Relaxed structures from a DFT study of these cases:
- the etch reaction Cu(s) + HCl(g) + PEt3(g) → CuCl(PEt3)(g) + 0.5 H2(g) of bulk Cu (Fm-3m)
- the added Cu atom (originally bonded to 3 Cu) carrying 1 Cl and 1 PEt3 on Cu(111) with an adatom
- the added Cu atom (originally bonded to 3 Cu) carrying 1 Cl on Cu(111) with an adatom
- the reaction Cu* + HCl(g) + PEt3(g) → CuCl(PEt3)(g) + 0.5 H2(g) at the added Cu atom (originally bonded to 3 Cu) on Cu(111) with an adatom
- the reaction CuCl(PEt3)* → CuCl(PEt3)(g) at the added Cu atom (originally bonded to 3 Cu) on Cu(111) with an adatom
- the reaction CuCl* + PEt3(g) → CuCl(PEt3)* at the added Cu atom (originally bonded to 3 Cu) on Cu(111) with an adatom

They can include metastable forms and reference structures, such as a clean host or a free molecule. Learned potentials proposed many of the starting structures, and made any amorphous part.

A slab (C6ClCu76H15P), relaxed in r2SCAN+rVV10 with the first 25 atoms held:
99
Lattice="12.5875 0 0 6.2938 10.9011 0 0 0 25" pbc="T T F"
Cu 1.259 0.727 6
Cu 3.776 0.727 6
Cu 6.294 0.727 6
Cu 8.811 0.727 6
Cu 11.329 0.727 6
Cu 2.518 2.907 6
Cu 5.035 2.907 6
Cu 7.553 2.907 6
Cu 10.07 2.907 6
Cu 12.588 2.907 6
Cu 3.776 5.087 6
Cu 6.294 5.087 6
Cu 8.811 5.087 6
Cu 11.329 5.087 6
Cu 13.846 5.087 6
Cu 5.035 7.267 6
Cu 7.553 7.267 6
Cu 10.07 7.267 6
Cu 12.588 7.267 6
Cu 15.105 7.267 6
Cu 6.294 9.448 6
Cu 8.811 9.448 6
Cu 11.329 9.448 6
Cu 13.846 9.448 6
Cu 16.364 9.448 6
Cu 2.516 1.452 8.03
Cu 5.036 1.45 8.028
Cu 12.583 1.455 8.041
Cu 3.774 3.632 8.032
Cu 6.29 3.63 8.024
Cu 8.814 3.624 8.042
Cu 11.329 3.63 8.04
Cu 13.849 3.631 8.031
Cu 5.036 5.812 8.034
Cu 7.554 5.821 8.019
Cu 10.068 5.811 8.039
Cu 12.584 5.816 8.037
Cu 15.103 5.814 8.033
Cu 6.293 7.994 8.033
Cu 8.813 7.991 8.032
Cu 11.328 7.991 8.035
Cu 13.846 7.994 8.034
Cu 16.363 7.995 8.032
Cu 7.553 10.178 8.026
Cu 10.071 10.174 8.029
Cu 12.588 10.176 8.031
Cu 15.104 10.175 8.034
Cu 17.623 10.176 8.032
Cu 7.57 1.463 8.069
Cu 10.064 1.462 8.066
Cu 7.513 4.375 10.027
Cu 2.518 -0.001 10.066
Cu 1.268 2.177 10.074
Cu 3.772 2.176 10.067
Cu 6.273 2.177 10.065
Cu 11.361 2.163 10.087
Cu 2.521 4.362 10.071
Cu 5.023 4.359 10.064
Cu 10.1 4.379 10.05
Cu 12.614 4.367 10.058
Cu 6.289 6.544 10.07
Cu 11.324 6.544 10.09
Cu 13.846 6.542 10.073
Cu 16.362 6.54 10.07
Cu 8.803 6.557 10.087
Cu 5.035 8.715 10.07
Cu 7.549 8.731 10.051
Cu 10.071 8.727 10.063
Cu 12.583 8.718 10.068
Cu 15.103 8.713 10.072
Cu 6.299 10.892 10.069
Cu 11.327 10.899 10.066
Cu 13.84 10.886 10.072
Cu 16.366 10.872 10.061
Cu 8.796 2.173 10.161
Cu 8.818 5.042 12.017
Cl 9.675 2.916 12.287
H 7.567 8.321 12.576
H 6.009 4.007 12.786
H 5.666 6.489 12.828
H 10.098 8.103 12.874
H 9.454 9.654 13.404
C 8.028 8.039 13.534
P 7.892 6.215 13.623
C 9.448 8.583 13.613
H 4.567 4.425 13.708
C 5.655 4.508 13.692
C 6.078 5.971 13.705
H 7.398 8.461 14.325
H 6.047 3.958 14.55
H 5.702 6.493 14.592
H 9.885 8.431 14.602
H 10.203 4.586 14.739
H 10.589 6.279 15.019
C 8.484 5.776 15.308
C 9.974 5.448 15.367
H 7.902 4.905 15.621
H 8.223 6.596 15.986
H 10.275 5.213 16.39

A slab (C6ClCu76H15P), relaxed in r2SCAN+rVV10 with the first 25 atoms held:
99
Lattice="12.5875 0 0 6.2938 10.9011 0 0 0 25" pbc="T T F"
Cu 1.259 0.727 6
Cu 3.776 0.727 6
Cu 6.294 0.727 6
Cu 8.811 0.727 6
Cu 11.329 0.727 6
Cu 2.518 2.907 6
Cu 5.035 2.907 6
Cu 7.553 2.907 6
Cu 10.07 2.907 6
Cu 12.588 2.907 6
Cu 3.776 5.087 6
Cu 6.294 5.087 6
Cu 8.811 5.087 6
Cu 11.329 5.087 6
Cu 13.846 5.087 6
Cu 5.035 7.267 6
Cu 7.553 7.267 6
Cu 10.07 7.267 6
Cu 12.588 7.267 6
Cu 15.105 7.267 6
Cu 6.294 9.448 6
Cu 8.811 9.448 6
Cu 11.329 9.448 6
Cu 13.846 9.448 6
Cu 16.364 9.448 6
Cu 2.517 1.453 8.029
Cu 5.036 1.451 8.029
Cu 12.583 1.454 8.043
Cu 3.774 3.632 8.032
Cu 6.29 3.631 8.025
Cu 8.814 3.624 8.042
Cu 11.33 3.629 8.038
Cu 13.85 3.632 8.03
Cu 5.035 5.813 8.033
Cu 7.553 5.821 8.021
Cu 10.069 5.812 8.037
Cu 12.584 5.816 8.037
Cu 15.103 5.814 8.033
Cu 6.293 7.995 8.032
Cu 8.813 7.991 8.032
Cu 11.328 7.991 8.035
Cu 13.846 7.995 8.034
Cu 16.363 7.995 8.032
Cu 7.553 10.178 8.026
Cu 10.071 10.175 8.029
Cu 12.588 10.176 8.031
Cu 15.103 10.175 8.034
Cu 17.623 10.176 8.033
Cu 7.569 1.464 8.07
Cu 10.065 1.462 8.065
Cu 7.515 4.377 10.031
Cu 10.103 4.378 10.047
Cu 2.518 0 10.065
Cu 5.033 -0.001 10.067
Cu 1.269 2.178 10.073
Cu 3.773 2.176 10.068
Cu 6.273 2.178 10.065
Cu 11.361 2.163 10.086
Cu 2.522 4.362 10.071
Cu 5.022 4.36 10.065
Cu 12.616 4.368 10.058
Cu 6.289 6.545 10.069
Cu 11.324 6.545 10.091
Cu 13.846 6.543 10.073
Cu 16.362 6.54 10.07
Cu 8.803 6.558 10.085
Cu 5.035 8.715 10.072
Cu 7.55 8.731 10.052
Cu 10.072 8.729 10.062
Cu 12.584 8.719 10.067
Cu 15.103 8.713 10.071
Cu 6.299 10.892 10.071
Cu 13.839 10.887 10.072
Cu 16.366 10.872 10.061
Cu 8.795 2.172 10.161
Cu 8.837 5.052 12.017
Cl 9.685 2.924 12.282
H 7.655 8.357 12.571
H 6.014 4.065 12.811
H 5.72 6.561 12.795
H 10.18 8.08 12.865
H 9.573 9.647 13.391
C 8.11 8.065 13.528
P 7.929 6.246 13.618
C 9.543 8.576 13.603
H 4.558 4.542 13.683
C 5.648 4.596 13.696
C 6.109 6.048 13.685
H 7.492 8.503 14.319
H 6.002 4.059 14.578
H 5.737 6.596 14.558
H 9.978 8.417 14.591
H 10.199 4.574 14.749
H 10.616 6.258 15.041
C 8.499 5.796 15.308
C 9.982 5.438 15.379
H 7.896 4.937 15.617
H 8.25 6.622 15.983
H 10.268 5.192 16.403

A slab (C6ClCu76H15P), relaxed in r2SCAN+rVV10 with the first 25 atoms held:
99
Lattice="12.5875 0 0 6.2938 10.9011 0 0 0 25" pbc="T T F"
Cu 1.259 0.727 6
Cu 3.776 0.727 6
Cu 6.294 0.727 6
Cu 8.811 0.727 6
Cu 11.329 0.727 6
Cu 2.518 2.907 6
Cu 5.035 2.907 6
Cu 7.553 2.907 6
Cu 10.07 2.907 6
Cu 12.588 2.907 6
Cu 3.776 5.087 6
Cu 6.294 5.087 6
Cu 8.811 5.087 6
Cu 11.329 5.087 6
Cu 13.846 5.087 6
Cu 5.035 7.267 6
Cu 7.553 7.267 6
Cu 10.07 7.267 6
Cu 12.588 7.267 6
Cu 15.105 7.267 6
Cu 6.294 9.448 6
Cu 8.811 9.448 6
Cu 11.329 9.448 6
Cu 13.846 9.448 6
Cu 16.364 9.448 6
Cu 2.519 1.453 8.031
Cu 5.035 1.453 8.028
Cu 7.554 1.454 8.034
Cu 10.069 1.454 8.034
Cu 12.59 1.452 8.03
Cu 3.775 3.632 8.027
Cu 6.299 3.636 8.035
Cu 8.807 3.634 8.029
Cu 11.332 3.635 8.031
Cu 13.849 3.634 8.032
Cu 5.037 5.815 8.034
Cu 7.551 5.809 8.027
Cu 10.081 5.82 8.043
Cu 15.103 5.813 8.032
Cu 6.295 7.993 8.034
Cu 8.813 7.997 8.028
Cu 13.845 7.993 8.037
Cu 16.363 7.994 8.033
Cu 7.553 10.176 8.031
Cu 10.073 10.176 8.03
Cu 12.586 10.172 8.033
Cu 15.104 10.173 8.033
Cu 17.623 10.174 8.031
Cu 12.573 5.82 8.07
Cu 11.328 7.975 8.072
Cu 10.07 4.325 10.035
Cu 8.781 6.564 10.031
Cu 2.517 0.007 10.07
Cu 5.037 0.005 10.069
Cu 7.554 0.003 10.069
Cu 1.264 2.175 10.071
Cu 3.777 2.18 10.067
Cu 6.288 2.175 10.059
Cu 8.81 2.179 10.078
Cu 11.335 2.166 10.063
Cu 12.609 4.335 10.061
Cu 2.524 4.359 10.068
Cu 5.027 4.356 10.055
Cu 7.54 4.355 10.098
Cu 3.779 6.541 10.068
Cu 6.294 6.541 10.077
Cu 13.867 6.545 10.068
Cu 7.544 8.733 10.067
Cu 10.059 8.749 10.062
Cu 12.599 8.735 10.07
Cu 15.11 8.724 10.072
Cu 17.621 8.722 10.068
Cu 6.293 10.9 10.068
Cu 16.364 10.899 10.068
Cu 11.328 6.54 10.194
Cu 8.854 5.126 12.032
Cl 10.863 6.106 12.447
H 5.377 4.448 12.585
H 6.788 2.274 12.709
H 9.31 2.102 12.78
H 6.147 6.895 12.813
H 4.475 6.598 13.278
H 8.527 0.717 13.536
C 5.756 4.877 13.524
C 5.512 6.38 13.541
C 8.685 1.794 13.624
C 7.352 2.53 13.615
P 7.51 4.356 13.601
H 5.218 4.377 14.337
H 9.249 1.977 14.541
H 6.73 2.247 14.471
H 5.707 6.811 14.524
H 9.35 6.425 14.833
C 8.069 4.741 15.311
H 7.739 6.898 15.359
H 8.895 4.053 15.511
C 8.54 6.178 15.52
H 7.259 4.478 16
H 8.907 6.312 16.539

A slab (C6ClCu76H15P), relaxed in r2SCAN+rVV10 with the first 25 atoms held:
99
Lattice="12.5875 0 0 6.2938 10.9011 0 0 0 25" pbc="T T F"
Cu 1.259 0.727 6
Cu 3.776 0.727 6
Cu 6.294 0.727 6
Cu 8.811 0.727 6
Cu 11.329 0.727 6
Cu 2.518 2.907 6
Cu 5.035 2.907 6
Cu 7.553 2.907 6
Cu 10.07 2.907 6
Cu 12.588 2.907 6
Cu 3.776 5.087 6
Cu 6.294 5.087 6
Cu 8.811 5.087 6
Cu 11.329 5.087 6
Cu 13.846 5.087 6
Cu 5.035 7.267 6
Cu 7.553 7.267 6
Cu 10.07 7.267 6
Cu 12.588 7.267 6
Cu 15.105 7.267 6
Cu 6.294 9.448 6
Cu 8.811 9.448 6
Cu 11.329 9.448 6
Cu 13.846 9.448 6
Cu 16.364 9.448 6
Cu 2.516 1.453 8.03
Cu 5.036 1.451 8.028
Cu 12.583 1.455 8.043
Cu 3.774 3.632 8.032
Cu 6.29 3.631 8.024
Cu 8.814 3.623 8.042
Cu 11.329 3.629 8.04
Cu 13.849 3.632 8.03
Cu 5.035 5.813 8.032
Cu 7.554 5.821 8.02
Cu 10.068 5.813 8.036
Cu 12.585 5.816 8.038
Cu 15.102 5.814 8.034
Cu 6.294 7.995 8.032
Cu 8.813 7.99 8.033
Cu 11.328 7.991 8.034
Cu 13.846 7.994 8.034
Cu 16.363 7.996 8.032
Cu 7.553 10.178 8.026
Cu 10.071 10.175 8.029
Cu 12.589 10.176 8.03
Cu 15.104 10.175 8.034
Cu 17.623 10.176 8.033
Cu 7.57 1.464 8.07
Cu 10.064 1.463 8.066
Cu 7.514 4.377 10.029
Cu 10.101 4.382 10.045
Cu 2.52 -0.001 10.065
Cu 1.27 2.178 10.072
Cu 3.773 2.176 10.066
Cu 6.273 2.178 10.065
Cu 11.361 2.163 10.092
Cu 2.522 4.362 10.071
Cu 5.022 4.361 10.063
Cu 12.615 4.368 10.059
Cu 6.289 6.546 10.066
Cu 11.325 6.545 10.089
Cu 13.847 6.542 10.075
Cu 16.362 6.541 10.067
Cu 8.803 6.554 10.09
Cu 5.036 8.715 10.071
Cu 7.551 8.73 10.052
Cu 10.073 8.727 10.06
Cu 12.585 8.718 10.066
Cu 15.104 8.714 10.072
Cu 6.3 10.891 10.071
Cu 11.327 10.899 10.066
Cu 13.839 10.887 10.071
Cu 16.366 10.871 10.06
Cu 8.795 2.174 10.16
Cu 8.828 5.03 12.022
Cl 9.679 2.899 12.285
H 7.861 8.386 12.577
H 5.807 6.728 12.729
H 5.923 4.204 12.821
H 10.353 7.905 12.891
H 9.871 9.516 13.41
C 8.283 8.058 13.538
H 4.461 4.828 13.58
C 6.127 6.203 13.639
P 7.958 6.258 13.619
C 9.751 8.452 13.624
C 5.549 4.795 13.663
H 7.695 8.541 14.325
H 5.774 6.798 14.489
H 5.799 4.263 14.583
H 10.163 8.26 14.616
H 10.055 4.412 14.805
H 10.596 6.054 15.126
C 8.442 5.762 15.324
C 9.888 5.286 15.436
H 7.764 4.953 15.61
H 8.239 6.603 15.995
H 10.122 5.012 16.466

A molecule (C6ClCuH15P), relaxed in r2SCAN+rVV10:
24
C6ClCuH15P
Cu -1.938 -1.69 -0.702
Cl -3.349 -3.137 -1.132
P -0.495 -0.221 -0.237
C 0.9 -0.843 0.777
C 1.687 -1.945 0.073
C 0.3 0.551 -1.702
C 1.428 1.539 -1.426
C -1.136 1.198 0.731
C -1.923 0.757 1.963
H 0.463 -1.224 1.703
H 1.546 -0.003 1.049
H 2.464 -2.341 0.727
H 1.032 -2.77 -0.214
H 2.173 -1.575 -0.832
H 0.648 -0.27 -2.334
H -0.512 1.029 -2.259
H 1.094 2.377 -0.813
H 1.808 1.95 -2.362
H 2.266 1.062 -0.915
H -0.302 1.846 1.013
H -1.778 1.77 0.055
H -2.755 0.109 1.682
H -1.295 0.207 2.665
H -2.326 1.622 2.49

A molecule (C6ClCuH15P), relaxed in r2SCAN+rVV10:
24
C6ClCuH15P
Cu -1.994 -1.937 0.942
Cl -3.401 -3.388 1.372
P -0.567 -0.454 0.465
C -0.417 0.841 1.759
C 0.646 1.921 1.586
C 1.131 -1.127 0.202
C 2.087 -0.329 -0.681
C -0.965 0.466 -1.069
C -1.233 -0.474 -2.242
H -0.27 0.305 2.7
H -1.415 1.285 1.826
H 0.552 2.668 2.376
H 1.651 1.505 1.649
H 0.551 2.44 0.632
H 1.546 -1.27 1.204
H 0.997 -2.131 -0.206
H 2.243 0.686 -0.32
H 3.06 -0.823 -0.714
H 1.722 -0.264 -1.706
H -0.159 1.167 -1.301
H -1.855 1.06 -0.846
H -2.064 -1.144 -2.019
H -0.363 -1.093 -2.469
H -1.481 0.092 -3.141
